Relaxed structures from a DFT study of the reaction SiH2Cl* → SiH2* + Cl* (decomposition of an adsorbed fragment; the group's Cl moves to a surface Si atom that is three or more bonds from its site, and its Si atom bonds to a surface Si atom that is two bonds from its site) at the two atoms of one dimer (Si-SiH2Cl and Si-Cl) on otherwise clean Si(001)-2×1, with one P atom in the nearest like top site that isn't bonded to the site

They can include metastable forms and reference structures, such as a clean host or a free molecule. Learned potentials proposed many of the starting structures, and made any amorphous part.

A slab (Cl2H34PSi112, net moment 1 μB), relaxed in r2SCAN+rVV10 with the first 64 atoms held:
149
Lattice="15.3748 0 0 0 15.3748 0 0 0 25" pbc="T T F"
H 1.922 0.789 6
H 5.766 0.789 6
H 9.609 0.789 6
H 13.453 0.789 6
H 1.922 3.055 6
H 5.766 3.055 6
H 9.609 3.055 6
H 13.453 3.055 6
H 1.922 4.633 6
H 5.766 4.633 6
H 9.609 4.633 6
H 13.453 4.633 6
H 1.922 6.899 6
H 5.766 6.899 6
H 9.609 6.899 6
H 13.453 6.899 6
H 1.922 8.476 6
H 5.766 8.476 6
H 9.609 8.476 6
H 13.453 8.476 6
H 1.922 10.742 6
H 5.766 10.742 6
H 9.609 10.742 6
H 13.453 10.742 6
H 1.922 12.32 6
H 5.766 12.32 6
H 9.609 12.32 6
H 13.453 12.32 6
H 1.922 14.586 6
H 5.766 14.586 6
H 9.609 14.586 6
H 13.453 14.586 6
Si 1.922 1.922 6.968
Si 5.766 1.922 6.968
Si 9.609 1.922 6.968
Si 13.453 1.922 6.968
Si 1.922 5.766 6.968
Si 5.766 5.766 6.968
Si 9.609 5.766 6.968
Si 13.453 5.766 6.968
Si 1.922 9.609 6.968
Si 5.766 9.609 6.968
Si 9.609 9.609 6.968
Si 13.453 9.609 6.968
Si 1.922 13.453 6.968
Si 5.766 13.453 6.968
Si 9.609 13.453 6.968
Si 13.453 13.453 6.968
Si 0 1.922 8.327
Si 3.844 1.922 8.327
Si 7.687 1.922 8.327
Si 11.531 1.922 8.327
Si 0 5.766 8.327
Si 3.844 5.766 8.327
Si 7.687 5.766 8.327
Si 11.531 5.766 8.327
Si 0 9.609 8.327
Si 3.844 9.609 8.327
Si 7.687 9.609 8.327
Si 11.531 9.609 8.327
Si 0 13.453 8.327
Si 3.844 13.453 8.327
Si 7.687 13.453 8.327
Si 11.531 13.453 8.327
Si 3.876 0 9.702
Si 15.311 0 9.683
Si 3.897 3.845 9.682
Si 7.655 3.848 9.683
Si 15.347 3.845 9.69
Si 11.568 3.853 9.694
Si 3.866 7.677 9.681
Si 7.638 7.683 9.679
Si 11.581 7.675 9.662
Si 15.328 7.683 9.676
Si 3.898 11.539 9.67
Si 7.669 11.536 9.678
Si 11.601 11.542 9.671
Si 15.361 11.534 9.684
Si 7.634 15.37 9.701
Si 11.526 15.366 9.706
Si 1.892 0.002 10.941
Si 1.943 3.843 10.945
Si 1.902 7.686 10.943
Si 9.622 7.661 10.897
Si 1.954 11.533 10.941
Si 9.647 11.569 10.917
Si 9.603 3.878 10.959
Si 9.568 15.344 11.008
Si 13.419 0 11.141
Si 5.779 3.845 11.143
Si 13.46 3.849 11.146
Si 5.745 7.659 11.13
Si 13.447 7.675 11.127
Si 13.482 11.536 11.134
Si 5.777 11.552 11.115
Si 5.76 0 11.182
Si 9.703 9.608 12.118
Si 9.567 1.943 12.249
Si 1.913 1.921 12.273
Si 1.913 5.765 12.273
Si 9.57 5.806 12.295
Si 1.942 9.61 12.267
Si 1.915 13.455 12.267
Si 9.544 13.408 12.364
Si 5.741 9.609 12.462
Si 13.498 9.602 12.516
Si 5.772 1.946 12.578
Si 13.445 1.925 12.55
Si 5.768 5.75 12.579
Si 13.44 5.766 12.561
Si 5.771 13.436 12.588
Si 13.455 13.453 12.553
Si 7.855 9.581 13.473
Si 11.45 9.6 13.692
Si 0.096 1.814 13.81
Si 3.729 2.033 13.812
Si 7.83 1.973 13.805
Si 11.382 1.961 13.758
Si 3.728 5.649 13.808
Si 11.379 5.782 13.785
Si 0.098 5.877 13.812
Si 0.127 9.498 13.797
Si 3.762 9.716 13.799
Si 3.726 13.343 13.804
Si 11.431 13.388 13.826
Si 0.106 13.562 13.81
Si 7.802 5.752 13.859
Si 7.759 13.421 13.936
Si 2.849 0 14.543
Si 0.975 3.845 14.546
Si 2.865 7.689 14.531
Si 0.996 11.53 14.536
Si 10.459 15.361 14.573
Si 10.617 3.863 14.942
Si 10.769 7.738 14.942
Si 10.741 11.444 14.931
Si 8.371 7.839 14.98
Si 8.355 11.31 14.999
P 8.295 3.856 15.091
Si 8.255 0.043 15.164
Si 0.623 0.001 15.271
Si 3.197 3.843 15.272
Si 0.642 7.692 15.265
Si 3.221 11.527 15.261
H 6.15 9.56 16.435
Si 7.642 9.561 16.504
Cl 11.341 3.824 16.885
Cl 11.552 7.82 16.867
H 8.049 9.547 17.936

A slab (Cl2H34PSi112, net moment 1 μB), relaxed in r2SCAN+rVV10 with the first 64 atoms held:
149
Lattice="15.3748 0 0 0 15.3748 0 0 0 25" pbc="T T F"
H 1.922 0.789 6
H 5.766 0.789 6
H 9.609 0.789 6
H 13.453 0.789 6
H 1.922 3.055 6
H 5.766 3.055 6
H 9.609 3.055 6
H 13.453 3.055 6
H 1.922 4.633 6
H 5.766 4.633 6
H 9.609 4.633 6
H 13.453 4.633 6
H 1.922 6.899 6
H 5.766 6.899 6
H 9.609 6.899 6
H 13.453 6.899 6
H 1.922 8.476 6
H 5.766 8.476 6
H 9.609 8.476 6
H 13.453 8.476 6
H 1.922 10.742 6
H 5.766 10.742 6
H 9.609 10.742 6
H 13.453 10.742 6
H 1.922 12.32 6
H 5.766 12.32 6
H 9.609 12.32 6
H 13.453 12.32 6
H 1.922 14.586 6
H 5.766 14.586 6
H 9.609 14.586 6
H 13.453 14.586 6
Si 1.922 1.922 6.968
Si 5.766 1.922 6.968
Si 9.609 1.922 6.968
Si 13.453 1.922 6.968
Si 1.922 5.766 6.968
Si 5.766 5.766 6.968
Si 9.609 5.766 6.968
Si 13.453 5.766 6.968
Si 1.922 9.609 6.968
Si 5.766 9.609 6.968
Si 9.609 9.609 6.968
Si 13.453 9.609 6.968
Si 1.922 13.453 6.968
Si 5.766 13.453 6.968
Si 9.609 13.453 6.968
Si 13.453 13.453 6.968
Si 0 1.922 8.327
Si 3.844 1.922 8.327
Si 7.687 1.922 8.327
Si 11.531 1.922 8.327
Si 0 5.766 8.327
Si 3.844 5.766 8.327
Si 7.687 5.766 8.327
Si 11.531 5.766 8.327
Si 0 9.609 8.327
Si 3.844 9.609 8.327
Si 7.687 9.609 8.327
Si 11.531 9.609 8.327
Si 0 13.453 8.327
Si 3.844 13.453 8.327
Si 7.687 13.453 8.327
Si 11.531 13.453 8.327
Si 3.877 -0.001 9.7
Si 15.312 0 9.683
Si 3.893 3.847 9.688
Si 7.657 3.846 9.685
Si 15.349 3.844 9.691
Si 11.56 3.851 9.693
Si 3.872 7.678 9.677
Si 7.637 7.684 9.676
Si 11.578 7.676 9.66
Si 15.335 7.684 9.673
Si 3.893 11.537 9.675
Si 7.667 11.536 9.677
Si 11.596 11.545 9.667
Si 15.366 11.534 9.687
Si 7.636 15.371 9.7
Si 11.527 15.366 9.708
Si 1.894 -0.001 10.939
Si 1.909 7.684 10.938
Si 9.619 7.663 10.896
Si 9.644 11.571 10.915
Si 1.938 3.844 10.958
Si 9.603 3.875 10.972
Si 1.951 11.524 10.961
Si 9.568 15.347 11.011
Si 13.422 0.001 11.144
Si 5.782 3.845 11.144
Si 13.455 3.839 11.137
Si 5.749 7.661 11.13
Si 13.451 7.677 11.115
Si 13.479 11.546 11.123
Si 5.777 11.551 11.115
Si 5.761 15.373 11.179
Si 9.702 9.609 12.116
Si 1.919 1.913 12.276
Si 9.572 1.94 12.266
Si 1.944 5.776 12.273
Si 9.564 5.811 12.297
Si 1.979 9.59 12.277
Si 1.92 13.457 12.275
Si 9.546 13.409 12.361
Si 13.42 5.762 12.536
Si 5.744 9.613 12.465
Si 13.477 9.61 12.492
Si 5.776 1.942 12.575
Si 13.451 1.925 12.557
Si 5.768 5.75 12.576
Si 5.778 13.437 12.587
Si 13.462 13.454 12.555
Si 7.858 9.587 13.474
Si 11.447 9.608 13.692
Si 0.104 1.803 13.816
Si 3.737 2.026 13.813
Si 7.827 1.961 13.809
Si 11.397 1.963 13.778
Si 3.727 5.689 13.795
Si 0.079 5.802 13.768
Si 11.379 5.789 13.781
Si 0.108 9.58 13.754
Si 3.768 9.67 13.802
Si 3.736 13.348 13.807
Si 11.434 13.393 13.818
Si 0.111 13.575 13.819
Si 7.795 5.766 13.86
Si 7.765 13.425 13.934
Si 1.023 3.815 14.542
Si 1.042 11.565 14.537
Si 2.855 -0.001 14.554
Si 10.47 15.363 14.581
Si 10.594 3.871 14.897
Si 0.805 7.692 14.944
Si 3.208 7.679 14.946
Si 10.77 7.744 14.938
Si 10.75 11.455 14.93
Si 8.369 7.849 14.986
Si 8.367 11.319 14.995
P 8.296 3.859 15.08
Si 8.262 0.039 15.169
Si 3.233 3.857 15.242
Si 3.254 11.513 15.236
Si 0.627 0.003 15.284
H 6.164 9.601 16.435
Si 7.652 9.581 16.506
Cl 3.903 7.631 16.905
Cl 11.562 7.803 16.865
H 8.068 9.568 17.936
